Relaxed surfaces of Ta11B4Bi2Na (I-4m2)

Miller indices refer to the conventional cell with roughly a = 3.3 Å, c = 54.7 Å. A slab's termination, or an adsorbate's site, needn't be the most stable one. Unless it was free, the lattice is the bulk crystal's, which may come from another functional.

A (001) slab with Bi4 beyond the crystal's formula (B8Bi8Na2Ta22), relaxed in r2SCAN:
40
Lattice="4.6549 0 0 0 4.6549 0 0 0 47.363" pbc="T T F"
Bi 1.164 1.164 7.2
Bi 3.491 3.491 7.213
Na 1.164 3.491 9.695
Bi 1.164 1.164 12.432
Bi 3.491 3.491 12.431
Ta 3.491 1.164 14.463
Ta 1.164 3.491 14.462
Ta 1.164 1.164 16.011
Ta 3.491 3.491 16.011
Ta 3.491 1.164 17.614
Ta 1.164 3.491 17.615
Ta 1.164 1.164 19.405
Ta 3.491 3.491 19.405
B 3.491 1.164 20.135
B 1.164 3.491 20.135
B 0 0 21.195
B 2.327 2.327 21.195
Ta 2.328 0 21.957
Ta 0 2.328 21.957
Ta 0 0 23.681
Ta 2.327 2.327 23.681
Ta 2.328 0 25.406
Ta 0 2.327 25.406
B 0 0 26.168
B 2.327 2.327 26.168
B 1.164 1.164 27.228
B 3.491 3.491 27.228
Ta 3.491 1.164 27.958
Ta 1.164 3.491 27.958
Ta 1.164 1.164 29.748
Ta 3.491 3.491 29.749
Ta 3.491 1.164 31.352
Ta 1.164 3.491 31.352
Ta 1.164 1.164 32.901
Ta 3.491 3.491 32.9
Bi 3.491 1.164 34.932
Bi 1.164 3.491 34.931
Na 1.164 1.164 37.668
Bi 3.491 1.164 40.15
Bi 1.164 3.491 40.163

A (001) slab with Bi2Na beyond the crystal's formula (B4Bi4Na2Ta11), relaxed in r2SCAN:
21
Lattice="3.2915 0 0 0 3.2915 0 0 0 47.363" pbc="T T F"
Bi 0 1.646 7.325
Na 1.646 0 9.776
Bi 0 1.646 12.473
Ta 1.646 0 14.466
Ta 0 1.646 16.017
Ta 1.646 0 17.619
Ta 0 1.646 19.41
B 1.646 0 20.134
B 0 0 21.2
Ta 1.646 1.646 21.96
Ta 0 0 23.681
Ta 1.646 1.646 25.403
B 0 0 26.163
B 0 1.646 27.229
Ta 1.646 0 27.953
Ta 0 1.646 29.744
Ta 1.646 0 31.346
Ta 0 1.646 32.897
Bi 1.646 0 34.89
Na 0 1.646 37.587
Bi 1.646 0 40.038
